Relaxed surfaces of PtAl2Be3 (R3m)

Miller indices refer to the conventional cell with roughly a = 4.5 Å, c = 11.8 Å. A slab's termination, or an adsorbate's site, needn't be the most stable one. Unless it was free, the lattice is the bulk crystal's, which may come from another functional.

A (0001) slab (8 Al, 12 Be and 4 Pt atoms), relaxed in r2SCAN with the first 8 atoms held:
24
Lattice="4.5043 0 0 -2.2521 3.9008 0 0 0 28.2895" pbc="T T F"
Al 0 2.601 12.302
Al 0 0 12.938
Pt 2.252 1.3 13.417
Be 0 1.298 14.873
Be -1.128 3.252 14.873
Be 1.128 3.252 14.873
Al 2.252 1.3 16.183
Al 0 2.601 16.819
Be -1.105 1.963 6.987
Be 1.105 1.963 6.987
Be 0 3.876 6.987
Al 0 0 7.671
Al 2.252 1.3 8.993
Pt 0 2.601 9.826
Be 1.129 0.652 10.954
Be 3.376 0.652 10.954
Be 2.252 2.598 10.954
Pt 0 0 17.14
Be 2.252 0.033 18.736
Be 1.154 1.934 18.736
Be 3.35 1.934 18.736
Al 0 0 20.359
Pt 0 2.601 20.662
Al 2.252 1.3 21.142
